Relaxed structures from a DFT study of an O vacancy in a stack of amorphous ZrO2 between TiN(001) electrodes

They can include metastable forms and reference structures, such as a clean host or a free molecule. Learned potentials proposed many of the starting structures, and made any amorphous part.

A periodic cell (N65O103Ti65Zr52, net moment 0.7 μB), relaxed in HSE06:
285
Lattice="10.79 0 0 0 10.79 0 -0.0182 1.309 27.4217" pbc="T T T"
N 3.274 1.705 0.049
N 5.756 0.047 0.105
Ti 7.781 0.436 0.115
Ti 1.298 1.263 0.106
Ti 5.245 2.025 0.076
Ti 9.571 3.009 0.056
N 0.789 3.348 0.082
Ti 2.752 3.788 0.069
Ti 7.019 4.612 0.058
Ti 0.357 5.425 0.087
N 2.433 5.834 0.123
Ti 4.517 6.315 0.099
N 6.587 6.663 0.103
Ti 8.627 6.997 0.087
Ti 2.067 7.936 0.133
Ti 6.104 8.764 0.14
Ti 10.41 9.534 0.12
Ti 3.686 10.429 0.095
N 1.606 9.999 0.152
Ti 9.05 5 2.039
Ti 9.912 0.828 2.072
N 5.346 2.11 2.13
Ti 7.408 2.489 2.08
N 9.494 2.925 2.115
N 2.849 3.767 2.134
Ti 4.924 4.221 2.093
N 7.004 4.591 2.118
N 0.359 5.419 2.149
N 8.668 7.083 2.136
Ti 10.764 7.539 2.131
Ti 4.074 8.304 2.113
Ti 8.274 9.178 2.119
N 7.841 0.443 2.157
N 1.197 1.282 2.168
Ti 3.273 1.728 2.176
Ti 0.789 3.333 2.188
Ti 2.458 5.809 2.2
N 4.515 6.267 2.164
Ti 6.58 6.67 2.194
N 2.018 7.918 2.189
N 6.174 8.753 2.173
N 10.331 9.575 2.161
Ti 1.565 10.011 2.231
N 3.682 10.415 2.173
Ti 5.794 10.829 2.197
Ti 7.868 0.47 4.223
N 7.419 2.514 4.205
Ti 9.483 2.958 4.248
N 4.932 4.184 4.229
Ti 7.045 4.57 4.227
N 9.076 5.015 4.231
N 6.596 6.672 4.24
Ti 10.343 9.557 4.233
N 9.914 0.854 4.263
Ti 1.169 1.287 4.268
N 3.273 1.702 4.276
Ti 5.361 2.092 4.266
N 0.782 3.361 4.267
Ti 2.855 3.791 4.266
Ti 0.309 5.428 4.262
N 2.443 5.853 4.255
Ti 4.551 6.304 4.259
Ti 8.657 7.054 4.257
N 10.74 7.504 4.277
Ti 2.076 7.917 4.272
N 4.111 8.333 4.269
Ti 6.138 8.773 4.258
N 8.261 9.159 4.253
N 1.612 9.992 4.287
Ti 3.686 10.373 4.28
N 5.774 10.826 4.27
Ti 7.41 2.519 6.315
N 9.501 2.94 6.345
N 2.848 3.782 6.344
N 7.013 4.591 6.307
N 0.37 5.438 6.326
Ti 2.418 5.84 6.326
Ti 6.632 6.684 6.29
Ti 1.6 10.009 6.347
Ti 5.785 10.836 6.338
N 7.849 0.442 6.361
N 1.194 1.28 6.351
Ti 3.276 1.699 6.388
N 5.353 2.102 6.355
Ti 0.813 3.365 6.364
Ti 4.904 4.165 6.376
Ti 9.088 5.048 6.385
N 4.53 6.27 6.351
N 8.681 7.086 6.357
Ti 10.743 7.536 6.422
N 2.037 7.928 6.389
Ti 4.122 8.352 6.426
N 6.193 8.755 6.377
Ti 8.275 9.129 6.365
N 10.34 9.578 6.401
N 3.695 10.407 6.359
Ti 9.931 0.824 6.467
Ti 7.852 0.425 8.423
Ti 1.093 1.281 8.393
N 3.263 1.688 8.428
Ti 5.475 2.071 8.386
N 7.41 2.494 8.435
Ti 9.392 2.962 8.397
Ti 2.862 3.901 8.361
Ti 7.031 4.574 8.36
Ti 0.301 5.468 8.371
N 2.476 5.848 8.414
Ti 4.552 6.371 8.416
N 6.616 6.688 8.392
Ti 8.588 7.061 8.407
Ti 3.709 10.286 8.397
N 0.796 3.418 8.527
N 4.927 4.193 8.495
N 9.057 5.024 8.515
Ti 2.146 7.928 8.48
Ti 6.178 8.747 8.455
N 8.275 9.122 8.486
Ti 10.4 9.503 8.512
N 1.613 10.014 8.475
N 5.797 10.823 8.506
N 9.878 0.837 8.591
N 0.024 7.48 8.637
N 4.165 8.334 8.584
O 9.578 3.044 10.434
O 6.925 4.559 10.383
Zr 3.104 1.481 10.51
O 5.174 2.084 10.544
O 2.922 3.619 10.527
O 4.571 6.307 10.504
O 8.849 6.946 10.495
O 1.063 1.548 10.605
O 2.245 7.951 10.559
O 6.244 8.827 10.611
O 3.939 10.366 10.623
Zr 4.937 4.359 10.688
O 10.128 9.526 10.682
O 7.866 10.951 10.655
Zr 9.891 0.837 10.783
Zr 0.849 3.859 10.798
Zr 8.762 4.918 10.968
Zr 0.453 7.211 11.023
Zr 4.232 8.188 11.336
Zr 5.928 11.021 11.254
Zr 8.248 8.698 11.371
O 1.435 5.551 11.981
O 10.413 4.103 12.539
O 3.297 1.481 12.567
O 10.098 7.571 12.645
O 9.401 1.475 12.687
O 5.276 4.239 12.742
O 5.466 9.791 12.809
O 7.927 4.64 12.862
O 7.492 7.333 12.894
O 4.795 7.071 13.028
O 2.988 8.75 13.008
O 6.246 1.35 13.072
O 8.411 9.733 13.229
O 0.787 10.972 13.304
Zr 2.643 10.597 13.599
Zr 4.669 2.501 13.702
Zr 6.319 5.878 13.689
Zr 8.994 3.144 13.762
Zr 1.163 4.771 13.962
O 2.963 3.757 14.229
Zr 9.828 10.907 14.255
Zr 8.995 7.697 14.355
Zr 6.485 10.412 14.479
O 1.872 6.506 14.678
Zr 3.606 7.636 14.698
O 4.127 11.496 14.805
O 10.738 3.223 14.873
O 8.203 1.261 15.023
O 10.367 9.085 15.066
O 4.826 5.958 15.245
O 10.139 6.026 15.283
O 8.077 3.784 15.443
O 7.497 6.475 15.383
O 5.067 8.959 15.492
O 7.673 9.034 15.529
O 2.39 9.685 15.483
O 5.32 3.096 15.562
Zr 3.856 4.425 16.079
O 10.744 11.455 16.09
O 1.726 4.428 16.317
O 6.122 11.274 16.409
Zr 7.264 2.276 16.649
Zr 8.681 5.282 16.72
Zr 0.635 9.685 16.733
Zr 3.962 10.63 16.655
Zr 0.517 2.606 16.8
Zr 1.064 6.342 16.755
O 2.991 7.261 16.754
Zr 6.566 8.175 17.02
O 2.292 1.543 17.136
O 10.613 7.868 17.377
O 9.378 2.622 17.61
O 7.088 4.275 17.684
O 10.398 5.218 17.88
O 4.029 3.961 18.001
O 8.018 6.843 17.953
O 5.021 9.274 18.012
O 5.319 6.765 18.148
O 2.314 9.551 18.089
O 4.387 0.926 18.272
O 7.592 9.306 18.416
O 7.385 1.545 18.606
O 10.543 9.958 18.623
O 1.054 3.159 18.689
O 1.876 6.381 18.742
Zr 3.573 7.744 18.727
Zr 3.103 2.445 18.877
Zr 9.268 8.258 18.979
Zr 6.082 10.857 19.074
Zr 6.353 5.366 19.227
Zr 9.052 2.426 19.692
Zr 0.748 5.08 19.772
Zr 1.417 10.199 19.825
O 7.807 4.008 20.233
O 5.029 1.715 20.411
O 9.938 6.527 20.355
O 2.361 1.101 20.473
O 3.871 6.792 20.527
O 3.417 9.445 20.482
O 10.555 1.013 20.571
O 2.38 3.706 20.561
O 5.255 4.394 20.587
O 7.226 6.581 20.659
O 6.065 9.979 20.833
O 10.265 3.782 20.926
O 1.114 8.653 20.936
O 9.066 9.061 20.9
O 7.991 1.553 21.239
Zr 3.555 4.957 21.63
O 1.572 6.002 21.579
Zr 8.636 5.271 21.667
Zr 1.146 2.35 21.83
Zr 6.168 2.811 21.774
Zr 4.125 11.208 21.777
Zr 6.94 8.402 21.901
Zr 10.502 7.719 22.112
Zr 3.147 8.039 22.07
Zr 9.291 10.927 22.054
O 5.275 7.912 22.564
O 5.501 1.328 22.891
O 2.708 1.551 22.889
O 8.354 7.086 22.886
O 4.532 3.767 22.955
O 7.516 4.034 22.982
O 10.394 1.677 23.109
O 1.805 3.866 23.129
O 10.243 5.69 23.148
O 10.448 9.59 23.103
O 7.783 10.021 23.134
O 3.573 9.739 23.154
O 3.476 6.221 23.294
O 1.413 7.781 23.405
Zr 1.474 5.732 23.896
Zr 3.269 2.761 24.533
Zr 9.053 6.398 24.831
Zr 0.228 8.885 24.967
Zr 7.26 3.629 25.118
Zr 4.753 5.792 25.092
O 7.994 1.689 25.213
Zr 10.225 2.132 25.172
O 6.941 5.754 25.219
Zr 4.035 9.761 25.162
Zr 7.963 10.347 25.183
O 9.328 4.146 25.297
O 1.336 2.558 25.433
O 5.221 3.539 25.399
O 2.855 4.918 25.364
O 0.286 6.705 25.43
O 8.837 8.422 25.381
O 10.166 10.845 25.439
O 3.703 11.781 25.449
O 4.454 7.678 25.459
O 2.067 9.333 25.544
O 6.066 10.032 25.484
N 7.367 3.805 27.334
N 4.871 5.534 27.323
N 9.047 6.307 27.273
N 9.929 2.161 27.362
N 10.75 8.809 27.394
N 4.07 9.671 27.416
N 8.198 10.446 27.414
